Relaxed point defects in Mo2SSe3 (R3m)

Each is one defect in a periodic cell, named by the atoms that it adds and removes. Nearby atoms may have rearranged, and its site needn't be the most stable one. Unless it was free, the lattice is the bulk crystal's, which may come from another functional.

Se in place of one Mo atom (Mo15S8Se25, charge +1, atomic moments summing to 0.9 μB), loosely relaxed in r2SCAN+rVV10:
48
Lattice="-6.5471 -3.78 6.4665 0 7.5599 6.4665 -6.5471 3.78 -6.4665" pbc="T T T"
S -6.541 3.711 -4.918
Se -8.177 2.836 -1.661
Se -4.897 2.844 -1.664
Se -6.597 5.681 -1.71
Mo -3.246 1.802 -0.048
Mo -9.826 1.886 -0.001
Mo -6.536 1.85 -0.005
Mo -8.198 4.76 0
Mo -5.001 4.787 -0.015
Mo -6.556 7.557 -0.015
S -6.547 0.014 1.543
Se -1.609 2.724 1.621
Se -11.477 2.835 1.648
Se -4.871 2.84 1.618
S -9.765 5.687 1.559
S -3.469 5.73 1.581
Se -9.817 0.009 1.673
Se -3.273 -0.026 1.676
Se -8.171 2.831 1.659
Se -6.584 5.691 1.691
Se -8.183 8.498 1.668
Se -4.94 8.53 1.676
Se -8.18 -1.072 4.794
Se -4.942 -0.935 4.836
Se -6.386 1.905 4.772
Se -8.19 4.745 4.798
Se -4.897 4.74 4.799
Se -1.652 4.721 4.789
Se -11.471 4.75 4.783
Se -3.287 7.484 4.776
Se -9.815 7.562 4.8
S -9.985 1.947 4.899
S -3.228 1.903 4.92
S -6.548 7.565 4.929
Mo -6.566 -2.027 6.481
Mo -4.771 1.005 6.478
Se -8.205 1.635 6.505
Mo -3.266 3.745 6.47
Mo -9.871 3.811 6.471
Mo -6.516 3.825 6.472
Mo -11.485 6.623 6.464
Mo -8.149 6.646 6.472
Mo -4.946 6.626 6.472
Mo -1.609 6.607 6.464
Se -8.19 4.749 8.148
Se -4.892 4.751 8.15
Se -6.37 1.943 8.204
S -6.549 3.73 11.382

Se in place of one Mo atom (Mo15S8Se25, charge +3, atomic moments summing to 0.9 μB), relaxed in r2SCAN+rVV10:
48
Lattice="-6.5471 -3.78 6.4665 0 7.5599 6.4665 -6.5471 3.78 -6.4665" pbc="T T T"
S -6.543 3.715 -4.913
Se -8.18 2.834 -1.667
Se -4.922 2.835 -1.669
Se -6.575 5.668 -1.698
Mo -6.548 1.847 -0.005
Mo -3.321 1.802 -0.011
Mo -9.83 1.877 -0.013
Mo -8.21 4.755 -0.002
Mo -4.97 4.759 -0.006
Mo -6.542 7.552 -0.011
S -6.559 0.001 1.535
S -3.366 5.746 1.526
Se -1.624 2.697 1.646
Se -11.46 2.851 1.646
S -9.774 5.685 1.564
Se -9.813 0.001 1.669
Se -3.283 -0.042 1.691
Se -8.188 2.828 1.655
Se -4.92 2.83 1.656
Se -6.573 5.678 1.691
Se -8.185 8.493 1.655
Se -4.954 8.535 1.692
Se -8.166 -1.073 4.814
Se -4.925 -0.924 4.802
Se -6.455 1.947 4.822
Se -8.189 4.718 4.805
Se -1.645 4.719 4.801
Se -11.498 4.761 4.76
Se -4.854 4.767 4.757
Se -3.284 7.51 4.767
Se -9.817 7.552 4.786
S -3.223 1.906 4.894
S -9.906 1.957 4.944
S -6.556 7.562 4.923
Mo -6.457 3.87 6.446
Mo -6.514 -2.046 6.461
Se -8.211 0.9 6.503
Mo -4.753 1.001 6.456
Mo -3.278 3.736 6.463
Mo -9.917 3.81 6.455
Mo -11.481 6.628 6.463
Mo -8.159 6.632 6.458
Mo -4.939 6.63 6.463
Mo -1.611 6.625 6.463
Se -6.443 1.962 8.106
Se -8.182 4.71 8.102
Se -4.866 4.759 8.161
S -6.545 3.713 11.372

Se in place of one Mo atom (Mo15S8Se25, charge -1, atomic moments summing to 0.8 μB), loosely relaxed in r2SCAN+rVV10:
48
Lattice="-6.5471 -3.78 6.4665 0 7.5599 6.4665 -6.5471 3.78 -6.4665" pbc="T T T"
S -6.548 3.768 -4.927
Se -8.179 2.837 -1.666
Se -4.919 2.837 -1.666
Se -6.549 5.665 -1.655
Mo -9.83 1.879 -0.009
Mo -6.547 1.853 0.001
Mo -3.266 1.88 -0.009
Mo -8.222 4.735 0
Mo -4.874 4.734 0
Mo -6.547 7.589 -0.012
S -6.547 -0.003 1.529
S -9.832 5.657 1.521
S -3.266 5.657 1.521
Se -9.847 0.016 1.671
Se -3.249 0.016 1.669
Se -11.46 2.802 1.676
Se -8.184 2.829 1.665
Se -4.911 2.829 1.666
Se -1.636 2.802 1.676
Se -6.548 5.676 1.651
Se -8.155 8.513 1.681
Se -4.94 8.512 1.682
Se -8.347 4.765 4.726
Se -4.749 4.765 4.725
Se -8.171 -0.968 4.791
Se -4.926 -0.97 4.79
Se -6.549 1.815 4.82
Se -11.48 4.736 4.772
Se -1.614 4.736 4.77
Se -9.849 7.568 4.788
Se -3.247 7.57 4.787
S -9.814 1.875 4.942
S -3.285 1.875 4.942
S -6.549 7.561 4.927
Se -6.547 4.45 6.439
Mo -6.547 -1.946 6.468
Mo -8.213 0.909 6.468
Mo -4.883 0.907 6.468
Mo -9.922 3.74 6.463
Mo -3.171 3.741 6.462
Mo -11.499 6.629 6.463
Mo -1.595 6.629 6.462
Mo -8.208 6.667 6.462
Mo -4.887 6.667 6.459
Se -6.547 1.829 8.104
Se -8.335 4.765 8.193
Se -4.759 4.765 8.191
S -6.548 3.774 11.388

Mo in place of one S atom (Mo17S7Se24, charge -2, atomic moments summing to 1.7 μB), loosely relaxed in r2SCAN+rVV10:
48
Lattice="-6.5471 -3.78 6.4665 0 7.5599 6.4665 -6.5471 3.78 -6.4665" pbc="T T T"
S -6.547 3.687 -5.088
Se -6.548 5.658 -1.756
Se -8.175 2.856 -1.695
Se -4.92 2.856 -1.695
Mo -8.212 4.775 -0.057
Mo -4.88 4.775 -0.056
Mo -6.548 7.533 -0.097
Mo -9.788 1.892 -0.016
Mo -6.546 1.891 -0.013
Mo -3.305 1.892 -0.016
S -9.829 5.668 1.491
S -3.264 5.668 1.492
S -6.547 0.064 1.565
Se -11.466 2.813 1.636
Se -1.627 2.813 1.635
Se -8.18 2.898 1.633
Se -4.913 2.898 1.634
Se -6.547 5.699 1.606
Se -8.179 8.465 1.638
Se -4.916 8.466 1.637
Se -9.703 0.097 1.791
Se -3.389 0.096 1.79
Se -11.435 4.779 4.73
Se -1.661 4.777 4.728
Se -8.159 -1.026 4.772
Se -4.935 -1.026 4.771
Se -6.548 1.875 4.768
Se -8.173 4.769 4.807
Se -4.923 4.769 4.806
Se -9.73 7.595 4.765
Se -3.365 7.595 4.765
S -9.805 1.9 4.887
S -3.291 1.899 4.886
S -6.548 7.6 4.926
Mo -6.546 -1.96 6.435
Mo -8.221 0.938 6.422
Mo -4.873 0.937 6.421
Mo -9.819 3.743 6.433
Mo -3.274 3.744 6.433
Mo -6.547 3.778 6.439
Mo -11.194 6.647 6.527
Mo -1.899 6.644 6.526
Mo -8.111 6.695 6.492
Mo -4.983 6.695 6.491
Se -6.547 1.872 8.084
Se -8.18 4.716 8.113
Se -4.914 4.716 8.113
Mo -6.547 3.116 11.464

Mo in place of one S atom (Mo17S7Se24, charge -1, atomic moments summing to 0.8 μB), loosely relaxed in r2SCAN+rVV10:
48
Lattice="-6.5471 -3.78 6.4665 0 7.5599 6.4665 -6.5471 3.78 -6.4665" pbc="T T T"
S -6.547 3.692 -5.08
Se -8.172 2.86 -1.692
Se -4.923 2.86 -1.692
Se -6.547 5.667 -1.748
Mo -8.213 4.784 -0.055
Mo -4.88 4.785 -0.055
Mo -6.548 7.569 -0.113
Mo -9.786 1.893 -0.013
Mo -6.546 1.893 -0.009
Mo -3.307 1.893 -0.012
S -9.833 5.674 1.487
S -3.26 5.675 1.487
S -6.547 0.058 1.56
Se -11.467 2.809 1.634
Se -1.627 2.809 1.634
Se -8.179 2.904 1.637
Se -4.915 2.905 1.637
Se -6.547 5.72 1.593
Se -8.181 8.467 1.634
Se -4.915 8.469 1.632
Se -9.708 0.093 1.791
Se -3.384 0.092 1.789
Se -11.425 4.771 4.716
Se -1.671 4.769 4.714
Se -8.163 -1.032 4.773
Se -4.932 -1.032 4.772
Se -6.548 1.865 4.766
Se -8.166 4.766 4.8
Se -4.93 4.767 4.8
Se -9.724 7.597 4.77
Se -3.37 7.596 4.771
S -9.801 1.904 4.889
S -3.294 1.903 4.888
S -6.548 7.595 4.94
Mo -6.547 -1.97 6.437
Mo -8.22 0.934 6.422
Mo -4.873 0.934 6.421
Mo -9.806 3.756 6.434
Mo -6.547 3.769 6.434
Mo -3.287 3.755 6.432
Mo -11.198 6.648 6.524
Mo -1.894 6.642 6.523
Mo -8.116 6.679 6.496
Mo -4.979 6.68 6.496
Se -6.546 1.864 8.078
Se -8.173 4.711 8.118
Se -4.921 4.711 8.117
Mo -6.547 3.092 11.488

Mo in place of one S atom (Mo17S7Se24, charge -3, atomic moments summing to 0.9 μB), loosely relaxed in r2SCAN+rVV10:
48
Lattice="-6.5471 -3.78 6.4665 0 7.5599 6.4665 -6.5471 3.78 -6.4665" pbc="T T T"
S -6.546 3.682 -5.098
Se -6.548 5.651 -1.79
Se -8.173 2.861 -1.698
Se -4.924 2.862 -1.698
Mo -8.197 4.785 -0.061
Mo -4.895 4.784 -0.06
Mo -6.543 7.511 -0.104
Mo -9.788 1.899 -0.019
Mo -6.547 1.888 -0.014
Mo -3.306 1.901 -0.017
S -9.83 5.668 1.489
S -3.264 5.666 1.49
S -6.547 0.068 1.586
Se -11.473 2.81 1.637
Se -1.621 2.809 1.638
Se -8.179 2.905 1.629
Se -4.917 2.905 1.631
Se -6.547 5.693 1.627
Se -8.175 8.462 1.634
Se -4.918 8.461 1.636
Se -9.695 0.105 1.789
Se -3.399 0.106 1.789
Se -11.431 4.769 4.725
Se -1.663 4.77 4.726
Se -8.157 -1.025 4.764
Se -4.94 -1.024 4.763
Se -6.548 1.883 4.759
Se -8.169 4.77 4.809
Se -4.925 4.772 4.805
Se -9.723 7.595 4.768
Se -3.373 7.597 4.769
S -9.802 1.897 4.888
S -3.294 1.898 4.889
S -6.548 7.603 4.91
Mo -6.546 -1.96 6.427
Mo -8.213 0.934 6.421
Mo -4.881 0.934 6.421
Mo -9.827 3.741 6.432
Mo -3.269 3.745 6.432
Mo -6.543 3.784 6.446
Mo -11.183 6.644 6.53
Mo -1.91 6.648 6.529
Mo -8.092 6.708 6.494
Mo -5 6.705 6.494
Se -6.547 1.873 8.097
Se -8.181 4.716 8.119
Se -4.913 4.716 8.123
Mo -6.549 3.074 11.506

Mo in place of one S atom (Mo17S7Se24, charge -5, atomic moments summing to 0.9 μB), loosely relaxed in r2SCAN+rVV10:
48
Lattice="-6.5471 -3.78 6.4665 0 7.5599 6.4665 -6.5471 3.78 -6.4665" pbc="T T T"
Mo -6.562 3.731 -4.383
Se -8.109 2.894 -1.695
Se -4.975 2.892 -1.685
Se -6.544 5.605 -1.622
Mo -6.548 1.787 -0.01
Mo -9.805 1.912 -0.009
Mo -3.275 1.909 -0.004
Mo -8.344 4.797 0.01
Mo -4.738 4.803 0.011
Mo -6.546 7.597 0.02
S -6.547 -0.025 1.559
Se -8.162 2.844 1.649
Se -4.927 2.844 1.647
Se -6.544 5.652 1.638
Se -9.878 0.02 1.657
Se -3.218 0.014 1.657
Se -11.493 2.681 1.697
Se -1.586 2.656 1.711
S -9.828 5.692 1.654
S -3.261 5.69 1.662
Se -8.095 8.625 1.716
Se -5.015 8.646 1.727
Se -8.19 -0.941 4.79
Se -4.9 -0.939 4.79
Se -11.451 4.706 4.804
Se -8.197 4.706 4.833
Se -4.903 4.704 4.83
Se -1.643 4.704 4.803
Se -9.796 7.574 4.787
Se -3.3 7.573 4.789
Se -6.549 1.832 4.874
S -9.778 1.924 4.886
S -3.311 1.924 4.889
S -6.549 7.531 4.919
Mo -6.544 -1.977 6.42
Mo -11.512 6.648 6.449
Mo -8.314 0.949 6.49
Mo -4.781 0.955 6.492
Mo -9.836 3.706 6.488
Mo -3.263 3.714 6.489
Mo -6.547 3.769 6.49
Mo -8.143 6.628 6.468
Mo -4.952 6.624 6.467
Mo -1.583 6.645 6.45
Se -6.549 1.832 8.113
Se -8.206 4.722 8.151
Se -4.894 4.723 8.153
S -6.548 3.764 11.381

Mo in place of one Se atom (Mo17S8Se23, charge -2, atomic moments summing to 1.7 μB), loosely relaxed in r2SCAN+rVV10:
48
Lattice="-6.5471 -3.78 6.4665 0 7.5599 6.4665 -6.5471 3.78 -6.4665" pbc="T T T"
S -6.558 3.67 -4.923
Se -6.461 5.64 -1.655
Se -8.21 2.829 -1.623
Se -4.93 2.813 -1.598
Mo -9.89 1.927 0.038
Mo -3.268 1.88 0.043
Mo -8.189 4.775 -0.004
Mo -6.512 7.541 -0.003
Mo -6.581 1.864 0.062
Mo -4.846 4.729 0.061
Mo -12.041 3.171 1.39
S -9.739 5.729 1.538
S -6.568 0.011 1.593
S -3.282 5.674 1.63
Se -3.249 -0.042 1.672
Se -9.92 0.069 1.711
Se -4.918 2.815 1.724
Se -1.571 2.796 1.742
Se -8.291 2.883 1.706
Se -6.531 5.664 1.683
Se -8.143 8.478 1.681
Se -4.899 8.488 1.691
Se -8.21 -0.928 4.838
Se -6.588 1.905 4.833
S -3.121 1.962 4.811
Se -11.388 4.668 4.813
Se -4.915 4.737 4.84
Se -1.587 4.695 4.761
Se -9.833 7.579 4.844
Se -3.289 7.551 4.838
Se -4.997 -0.9 4.903
Se -8.176 4.749 4.871
S -9.799 1.878 4.989
S -6.584 7.577 4.998
Mo -6.651 -2.175 6.397
Mo -4.719 1.183 6.381
Mo -3.184 3.766 6.441
Mo -1.584 6.544 6.444
Mo -9.796 3.724 6.53
Mo -6.54 3.774 6.513
Mo -11.5 6.583 6.469
Mo -4.96 6.64 6.507
Mo -8.182 6.654 6.534
Mo -8.248 0.981 6.562
Se -4.861 4.719 8.14
Se -6.476 1.846 8.202
Se -8.171 4.737 8.195
S -6.529 3.609 11.288

Mo in place of one Se atom (Mo17S8Se23, charge +1, atomic moments summing to 0.9 μB), loosely relaxed in r2SCAN+rVV10:
48
Lattice="-6.5471 -3.78 6.4665 0 7.5599 6.4665 -6.5471 3.78 -6.4665" pbc="T T T"
S -6.515 3.701 -4.862
Se -4.911 2.81 -1.685
Se -8.26 2.861 -1.675
Se -6.534 5.651 -1.67
Mo -6.568 1.844 -0.021
Mo -3.247 1.868 -0.023
Mo -9.954 1.97 -0.028
Mo -8.186 4.738 0.016
Mo -4.849 4.726 -0.033
Mo -6.516 7.543 0
S -6.533 -0.008 1.523
S -3.237 5.65 1.491
Se -9.819 0.045 1.629
Se -8.223 2.811 1.634
Se -4.91 2.816 1.625
S -9.732 5.682 1.609
Se -3.286 -0.009 1.663
Se -1.656 2.85 1.672
Se -6.491 5.65 1.663
Se -8.149 8.484 1.683
Se -4.862 8.473 1.658
Se -11.479 2.845 1.755
Se -8.104 -0.968 4.738
Mo -5.482 -0.608 4.708
Se -6.484 1.834 4.738
Se -11.436 4.724 4.796
Se -8.171 4.739 4.771
Se -4.86 4.714 4.796
Se -1.623 4.714 4.822
Se -3.239 7.523 4.796
Se -9.887 7.624 4.787
S -9.797 1.876 4.894
S -6.549 7.561 4.906
S -3.25 1.861 4.975
Mo -8.182 0.946 6.421
Mo -9.79 3.729 6.432
Mo -6.522 3.777 6.438
Mo -4.933 6.629 6.44
Mo -8.154 6.654 6.439
Mo -3.245 3.733 6.497
Mo -11.474 6.616 6.48
Mo -1.582 6.615 6.497
Mo -6.545 -1.978 6.559
Mo -4.831 0.992 6.565
Se -6.572 1.913 8.136
Se -8.17 4.737 8.091
Se -4.911 4.739 8.128
S -6.513 3.774 11.438

Mo in place of one Se atom (Mo17S8Se23, charge -1, atomic moments summing to 0.8 μB), loosely relaxed in r2SCAN+rVV10:
48
Lattice="-6.5471 -3.78 6.4665 0 7.5599 6.4665 -6.5471 3.78 -6.4665" pbc="T T T"
S -6.559 3.676 -4.931
Se -6.451 5.639 -1.66
Se -8.216 2.825 -1.624
Se -4.93 2.806 -1.596
Mo -9.906 1.937 0.034
Mo -3.263 1.861 0.042
Mo -8.183 4.771 -0.011
Mo -6.506 7.539 -0.006
Mo -6.588 1.864 0.064
Mo -4.84 4.722 0.062
Mo -12.064 3.177 1.404
S -9.737 5.729 1.532
S -6.571 0.013 1.597
S -3.266 5.663 1.622
Se -3.253 -0.049 1.679
Se -9.928 0.073 1.707
Se -4.916 2.808 1.722
Se -8.294 2.888 1.701
Se -6.528 5.663 1.679
Se -8.143 8.477 1.673
Se -4.893 8.487 1.686
Se -1.589 2.795 1.752
Se -8.22 -0.924 4.833
Se -6.582 1.912 4.832
S -3.131 1.957 4.819
Se -11.379 4.663 4.81
Se -4.914 4.745 4.833
Se -1.59 4.694 4.765
Se -3.296 7.543 4.831
Se -9.832 7.585 4.845
Se -5.003 -0.9 4.89
Se -8.169 4.751 4.875
S -9.777 1.864 5.004
S -6.588 7.579 4.998
Mo -6.661 -2.159 6.396
Mo -4.732 1.175 6.389
Mo -3.2 3.771 6.441
Mo -1.594 6.551 6.443
Mo -9.783 3.717 6.531
Mo -6.521 3.782 6.514
Mo -11.5 6.585 6.463
Mo -4.962 6.642 6.508
Mo -8.184 6.659 6.535
Mo -8.208 0.96 6.571
Se -4.858 4.727 8.147
Se -6.475 1.859 8.215
Se -8.165 4.739 8.194
S -6.533 3.619 11.291

One S vacancy (Mo32S15Se48, charge -2, atomic moments summing to 1.8 μB), relaxed in r2SCAN+rVV10:
95
Lattice="-6.5471 -11.3399 0 -13.0942 0 0 -6.5471 -3.78 -12.9331" pbc="T T T"
Mo -19.641 -13.267 -12.927
Mo -21.31 -10.374 -12.927
Mo -17.973 -10.375 -12.927
Mo -14.768 -10.385 -12.93
Mo -16.378 -7.595 -12.929
Mo -13.095 -7.558 -12.924
S -16.371 -9.451 -11.388
S -9.817 -9.451 -11.389
S -13.094 -3.776 -11.389
Se -21.288 -12.29 -11.275
Se -17.992 -12.292 -11.275
Se -14.693 -12.35 -11.284
Se -11.493 -12.348 -11.287
Se -13.093 -9.462 -11.267
Se -19.642 -9.436 -11.273
Se -14.742 -6.606 -11.267
Se -11.446 -6.607 -11.268
Se -8.149 -6.554 -11.286
Se -18.041 -6.549 -11.283
Se -16.438 -3.778 -11.286
Se -9.752 -3.779 -11.285
Se -19.641 -13.233 -8.135
Se -13.094 -13.242 -8.135
Se -21.284 -10.39 -8.135
Se -17.998 -10.389 -8.135
Se -14.739 -10.393 -8.141
Se -11.449 -10.393 -8.142
Se -16.372 -7.565 -8.141
Se -9.816 -7.564 -8.142
Se -18.018 -4.714 -8.136
Se -14.727 -4.714 -8.142
Se -11.461 -4.714 -8.143
Se -8.17 -4.714 -8.136
S -22.917 -13.228 -8.001
S -16.365 -13.228 -8.001
S -19.641 -7.555 -8.002
S -13.094 -7.557 -8.013
Mo -16.369 -11.374 -6.465
Mo -9.82 -11.373 -6.465
Mo -19.641 -11.337 -6.471
Mo -13.095 -11.338 -6.48
Mo -18.038 -8.484 -6.466
Mo -14.698 -8.483 -6.475
Mo -11.49 -8.483 -6.475
Mo -8.151 -8.484 -6.466
Mo -16.369 -5.666 -6.482
Mo -13.094 -5.703 -6.476
Mo -9.821 -5.666 -6.482
Mo -6.547 -5.704 -6.462
Mo -14.762 -2.812 -6.466
Mo -11.426 -2.812 -6.466
Mo -8.216 -2.813 -6.46
Mo -4.878 -2.813 -6.46
S -13.094 -7.556 -4.937
S -6.547 -7.559 -4.927
S -9.823 -1.886 -4.926
S -3.271 -1.886 -4.926
Se -18.005 -10.392 -4.797
Se -14.728 -10.39 -4.805
Se -11.461 -10.389 -4.805
Se -8.182 -10.392 -4.797
Se -16.365 -7.554 -4.807
Se -9.823 -7.554 -4.807
Se -14.731 -4.725 -4.806
Se -11.457 -4.726 -4.806
Se -8.188 -4.724 -4.798
Se -4.906 -4.725 -4.798
Se -13.094 -1.885 -4.797
Se -6.547 -1.882 -4.797
Se -16.357 -11.346 -1.692
Se -9.832 -11.346 -1.691
Se -18.004 -8.492 -1.69
Se -14.724 -8.499 -1.658
Se -11.463 -8.5 -1.657
Se -8.183 -8.49 -1.691
Se -13.094 -5.675 -1.657
Se -14.741 -2.841 -1.688
Se -11.446 -2.841 -1.69
S -19.642 -11.341 -1.572
Se -6.548 -5.677 -1.646
Se -8.192 -2.831 -1.647
Se -4.903 -2.831 -1.648
S -13.094 -11.339 -1.531
S -16.367 -5.67 -1.529
S -9.821 -5.67 -1.527
Mo -6.548 -9.5 -0.072
Mo -11.499 -0.919 -0.072
Mo -1.596 -0.918 -0.071
Mo -16.375 -9.455 -0.017
Mo -9.81 -9.456 -0.016
Mo -4.875 -6.603 0.001
Mo -13.093 -3.768 -0.015
Mo -3.267 -3.816 0
Mo -8.157 -0.917 0.001
Mo -4.938 -0.917 0.001

One Se vacancy (Mo32S16Se47, charge -2, atomic moments summing to 1.8 μB), relaxed in r2SCAN+rVV10:
95
Lattice="-6.5471 -11.3399 0 -13.0942 0 0 -6.5471 -3.78 -12.9331" pbc="T T T"
Mo -19.657 -13.258 -12.927
Mo -17.967 -10.376 -12.928
Mo -16.37 -7.602 -12.925
Mo -14.716 -4.698 -12.924
Mo -11.497 -4.703 -12.916
S -16.353 -9.46 -11.397
S -9.856 -9.514 -11.425
S -13.113 -3.769 -11.387
S -6.514 -3.723 -11.422
Se -21.381 -12.277 -11.291
Se -18.005 -12.282 -11.263
Se -14.635 -12.294 -11.297
Se -19.652 -9.457 -11.279
Se -13.035 -9.535 -11.296
Se -18.005 -6.603 -11.275
Se -14.735 -6.618 -11.259
Se -11.457 -6.631 -11.267
Se -8.18 -6.62 -11.267
Se -9.809 -3.771 -11.268
Se -16.429 -3.688 -11.288
Se -19.64 -13.235 -8.147
Se -13.076 -13.233 -8.146
Se -21.282 -10.394 -8.14
Se -17.993 -10.389 -8.142
Se -14.728 -10.394 -8.144
Se -11.442 -10.404 -8.145
Se -16.364 -7.569 -8.141
Se -9.814 -7.573 -8.147
Se -18.005 -4.719 -8.141
Se -14.723 -4.72 -8.146
Se -11.46 -4.721 -8.15
Se -8.166 -4.721 -8.147
S -22.914 -13.227 -8.005
S -16.359 -13.227 -8.016
S -19.635 -7.562 -8.007
S -13.09 -7.564 -8.014
Mo -16.362 -11.376 -6.475
Mo -9.815 -11.379 -6.465
Mo -19.635 -11.34 -6.481
Mo -13.087 -11.341 -6.478
Mo -18.031 -8.487 -6.468
Mo -14.694 -8.488 -6.474
Mo -11.485 -8.49 -6.48
Mo -8.146 -8.487 -6.471
Mo -16.363 -5.671 -6.481
Mo -13.089 -5.708 -6.479
Mo -9.815 -5.67 -6.49
Mo -6.541 -5.708 -6.472
Mo -14.758 -2.816 -6.475
Mo -11.419 -2.815 -6.48
Mo -8.208 -2.814 -6.482
Mo -4.872 -2.816 -6.466
S -13.086 -7.56 -4.941
S -6.542 -7.56 -4.933
S -9.814 -1.892 -4.941
S -3.265 -1.893 -4.93
Se -17.998 -10.398 -4.804
Se -14.726 -10.396 -4.805
Se -11.453 -10.393 -4.804
Se -8.174 -10.395 -4.802
Se -16.36 -7.559 -4.804
Se -9.819 -7.557 -4.813
Se -14.724 -4.727 -4.81
Se -11.45 -4.726 -4.815
Se -8.182 -4.723 -4.813
Se -4.904 -4.729 -4.803
Se -13.087 -1.891 -4.81
Se -6.544 -1.89 -4.805
Se -18.019 -8.5 -1.756
Se -16.366 -11.353 -1.691
Se -14.72 -8.503 -1.694
Se -11.468 -8.505 -1.651
Se -8.188 -8.501 -1.692
Se -13.087 -5.677 -1.663
Se -6.555 -5.667 -1.693
Se -14.739 -2.832 -1.659
Se -11.446 -2.836 -1.662
S -19.649 -11.358 -1.569
Se -9.826 -11.347 -1.648
S -16.358 -5.657 -1.571
Se -8.19 -2.827 -1.646
Se -4.909 -2.829 -1.644
S -13.103 -11.338 -1.515
S -9.817 -5.67 -1.532
Mo -6.517 -9.487 -0.093
Mo -16.412 -9.423 -0.09
Mo -4.866 -6.625 -0.095
Mo -9.812 -9.443 -0.004
Mo -14.772 -6.597 -0.02
Mo -8.203 -6.604 -0.009
Mo -13.091 -3.781 -0.005
Mo -6.55 -3.794 -0.001
Mo -3.272 -3.827 -0.004
Mo -11.495 -0.919 -0.016
Mo -1.598 -0.925 -0.004

One Mo vacancy (Mo31S16Se48, charge -4, atomic moments summing to 1.6 μB), relaxed in r2SCAN+rVV10:
95
Lattice="-6.5471 -11.3399 0 -13.0942 0 0 -6.5471 -3.78 -12.9331" pbc="T T T"
Mo -22.934 -13.243 -12.928
Mo -19.654 -13.248 -12.911
Mo -21.338 -10.353 -12.929
Mo -17.969 -10.352 -12.926
Mo -16.377 -7.542 -12.899
Mo -9.814 -7.521 -12.924
Mo -18.048 -4.703 -12.915
Mo -14.706 -4.671 -12.871
Mo -11.511 -4.663 -12.889
Mo -8.151 -4.702 -12.924
S -16.33 -9.432 -11.409
Se -13.103 -9.405 -11.369
S -9.893 -9.421 -11.425
S -13.1 -3.75 -11.357
S -6.557 -3.783 -11.38
Se -21.303 -12.259 -11.262
Se -17.995 -12.265 -11.267
Se -14.731 -12.302 -11.262
Se -11.479 -12.307 -11.259
Se -19.656 -9.432 -11.271
Se -11.492 -6.612 -11.259
Se -8.187 -6.596 -11.25
Se -9.824 -3.774 -11.252
Se -18.016 -6.6 -11.245
Se -14.751 -6.588 -11.185
Se -16.389 -3.772 -11.237
Se -14.752 -10.38 -8.16
Se -11.479 -10.38 -8.158
Se -16.389 -7.552 -8.16
Se -9.845 -7.551 -8.161
Se -14.75 -4.713 -8.16
Se -11.481 -4.716 -8.161
Se -19.664 -13.229 -8.143
Se -13.117 -13.228 -8.141
Se -21.311 -10.376 -8.14
Se -18.016 -10.377 -8.142
Se -18.037 -4.71 -8.141
Se -8.197 -4.711 -8.141
S -22.936 -13.219 -8.021
S -16.388 -13.219 -8.019
S -19.662 -7.551 -8.02
S -13.116 -7.549 -8.023
Mo -16.383 -11.368 -6.477
Mo -9.849 -11.373 -6.476
Mo -19.663 -11.329 -6.484
Mo -13.117 -11.324 -6.487
Mo -18.062 -8.47 -6.472
Mo -14.722 -8.475 -6.485
Mo -11.51 -8.475 -6.484
Mo -8.169 -8.467 -6.473
Mo -16.385 -5.661 -6.492
Mo -13.116 -5.693 -6.486
Mo -9.847 -5.661 -6.489
Mo -6.571 -5.71 -6.472
Mo -14.793 -2.804 -6.475
Mo -11.441 -2.807 -6.476
Mo -8.244 -2.802 -6.475
Mo -4.891 -2.798 -6.473
S -13.117 -7.548 -4.95
S -6.568 -7.549 -4.93
S -9.838 -1.881 -4.932
S -3.299 -1.882 -4.929
Se -18.024 -10.387 -4.811
Se -14.75 -10.382 -4.812
Se -11.482 -10.382 -4.812
Se -8.207 -10.387 -4.812
Se -16.388 -7.544 -4.812
Se -9.845 -7.546 -4.81
Se -14.754 -4.716 -4.814
Se -11.479 -4.717 -4.812
Se -8.205 -4.715 -4.803
Se -4.931 -4.714 -4.804
Se -13.116 -1.88 -4.813
Se -6.57 -1.88 -4.802
Se -18.019 -8.552 -1.68
Se -8.185 -8.533 -1.678
Se -6.545 -5.753 -1.707
Se -13.107 -5.66 -1.653
Se -14.742 -2.813 -1.668
Se -11.442 -2.82 -1.653
Se -16.353 -11.369 -1.642
Se -9.852 -11.365 -1.649
Se -14.741 -8.489 -1.648
Se -11.466 -8.492 -1.646
Se -4.972 -2.858 -1.591
S -19.646 -11.353 -1.538
S -13.109 -11.336 -1.498
S -16.424 -5.634 -1.511
S -9.795 -5.633 -1.513
Se -8.069 -2.889 -1.493
Mo -9.816 -9.46 0
Mo -6.555 -9.513 -0.002
Mo -8.21 -6.652 -0.01
Mo -4.929 -6.673 -0.021
Mo -13.102 -3.759 0
